Relaxed structures from a DFT study of atomic F adsorbed on Al-terminated RuAl(100)

They can include metastable forms and reference structures, such as a clean host or a free molecule. Learned potentials proposed many of the starting structures, and made any amorphous part.

A slab (Al48FRu36), relaxed in rev-vdW-DF2 with the first 48 atoms held:
85
Lattice="10.7907 0 0 -4.1503 9.9606 0 0 0 25" pbc="T T F"
Al 0 0 6
Al 4.15 0.83 6
Al 8.3 1.66 6
Al 1.66 2.49 6
Al 5.81 3.32 6
Al -0.83 4.15 6
Al 3.32 4.98 6
Al 7.471 5.81 6
Al 0.83 6.64 6
Al 4.98 7.471 6
Al -1.66 8.3 6
Al 2.49 9.131 6
Ru 2.075 0.415 7.496
Ru 6.225 1.245 7.496
Ru -0.415 2.075 7.496
Ru 3.735 2.905 7.496
Ru 7.886 3.735 7.496
Ru 1.245 4.565 7.496
Ru 5.395 5.395 7.496
Ru -1.245 6.225 7.496
Ru 2.905 7.056 7.496
Ru 7.055 7.886 7.496
Ru 0.415 8.716 7.496
Ru 4.565 9.546 7.496
Al 0 0 8.993
Al 4.15 0.83 8.993
Al 8.3 1.66 8.993
Al 1.66 2.49 8.993
Al 5.81 3.32 8.993
Al -0.83 4.15 8.993
Al 3.32 4.98 8.993
Al 7.471 5.81 8.993
Al 0.83 6.64 8.993
Al 4.98 7.471 8.993
Al -1.66 8.3 8.993
Al 2.49 9.131 8.993
Ru 2.075 0.415 10.489
Ru 6.225 1.245 10.489
Ru -0.415 2.075 10.489
Ru 3.735 2.905 10.489
Ru 7.886 3.735 10.489
Ru 1.245 4.565 10.489
Ru 5.395 5.395 10.489
Ru -1.245 6.225 10.489
Ru 2.905 7.056 10.489
Ru 7.055 7.886 10.489
Ru 0.415 8.716 10.489
Ru 4.565 9.546 10.489
Al 0 0 11.966
Al 4.15 0.838 11.973
Al 8.299 1.661 11.967
Al 1.662 2.493 11.972
Al 5.812 3.319 11.972
Al -0.823 4.153 11.973
Al 3.32 4.98 11.988
Al 7.463 5.807 11.973
Al 0.829 6.641 11.973
Al 4.978 7.467 11.971
Al -1.659 8.299 11.967
Al 2.49 9.122 11.973
Ru 2.074 0.414 13.525
Ru 6.228 1.239 13.53
Ru -0.416 2.074 13.525
Ru 3.733 2.926 13.538
Ru 7.892 3.735 13.53
Ru 1.265 4.572 13.538
Ru 5.375 5.389 13.538
Ru -1.252 6.226 13.53
Ru 2.907 7.034 13.538
Ru 7.056 7.887 13.525
Ru 0.412 8.722 13.53
Ru 4.566 9.547 13.525
Al 0 0 14.794
Al 4.146 0.853 14.789
Al 8.3 1.66 14.796
Al 1.662 2.494 14.788
Al 5.811 3.32 14.791
Al -0.808 4.155 14.789
Al 7.448 5.806 14.789
Al 0.829 6.641 14.791
Al 4.978 7.467 14.788
Al -1.661 8.301 14.796
Al 2.494 9.108 14.789
Al 3.321 4.981 15.029
F 3.31 4.977 16.738

A slab (Al48FRu36), relaxed in rev-vdW-DF2 with the first 48 atoms held:
85
Lattice="10.7907 0 0 -4.1503 9.9606 0 0 0 25" pbc="T T F"
Al 0 0 6
Al 4.15 0.83 6
Al 8.3 1.66 6
Al 1.66 2.49 6
Al 5.81 3.32 6
Al -0.83 4.15 6
Al 3.32 4.98 6
Al 7.471 5.81 6
Al 0.83 6.64 6
Al 4.98 7.471 6
Al -1.66 8.3 6
Al 2.49 9.131 6
Ru 2.075 0.415 7.496
Ru 6.225 1.245 7.496
Ru -0.415 2.075 7.496
Ru 3.735 2.905 7.496
Ru 7.886 3.735 7.496
Ru 1.245 4.565 7.496
Ru 5.395 5.395 7.496
Ru -1.245 6.225 7.496
Ru 2.905 7.056 7.496
Ru 7.055 7.886 7.496
Ru 0.415 8.716 7.496
Ru 4.565 9.546 7.496
Al 0 0 8.993
Al 4.15 0.83 8.993
Al 8.3 1.66 8.993
Al 1.66 2.49 8.993
Al 5.81 3.32 8.993
Al -0.83 4.15 8.993
Al 3.32 4.98 8.993
Al 7.471 5.81 8.993
Al 0.83 6.64 8.993
Al 4.98 7.471 8.993
Al -1.66 8.3 8.993
Al 2.49 9.131 8.993
Ru 2.075 0.415 10.489
Ru 6.225 1.245 10.489
Ru -0.415 2.075 10.489
Ru 3.735 2.905 10.489
Ru 7.886 3.735 10.489
Ru 1.245 4.565 10.489
Ru 5.395 5.395 10.489
Ru -1.245 6.225 10.489
Ru 2.905 7.056 10.489
Ru 7.055 7.886 10.489
Ru 0.415 8.716 10.489
Ru 4.565 9.546 10.489
Al 4.15 0.83 11.99
Al 8.296 1.663 11.965
Al 1.677 2.467 11.963
Al 5.799 3.328 11.984
Al -0.858 4.157 11.963
Al 3.344 4.964 11.975
Al 7.47 5.81 11.99
Al 0.806 6.657 11.975
Al 5.008 7.464 11.963
Al -1.649 8.293 11.984
Al 2.473 9.153 11.963
Al -4.145 9.957 11.965
Ru 1.237 4.554 13.425
Ru 2.913 7.067 13.425
Ru 2.078 0.41 13.53
Ru 6.223 1.25 13.53
Ru -0.418 2.07 13.52
Ru 7.88 3.736 13.531
Ru 7.061 7.885 13.53
Ru 4.569 9.551 13.52
Ru 3.724 2.935 13.596
Ru 5.364 5.394 13.596
Ru -1.214 6.227 13.596
Ru 0.426 8.686 13.596
Al 4.15 0.83 14.799
Al 8.294 1.664 14.793
Al 1.64 2.507 14.78
Al 5.817 3.316 14.825
Al -0.807 4.138 14.78
Al 7.47 5.81 14.799
Al 4.957 7.482 14.78
Al -1.667 8.305 14.825
Al 2.51 9.114 14.78
Al -4.144 9.956 14.793
Al 3.21 5.054 14.898
Al 0.94 6.567 14.896
F 2.079 5.808 16.302
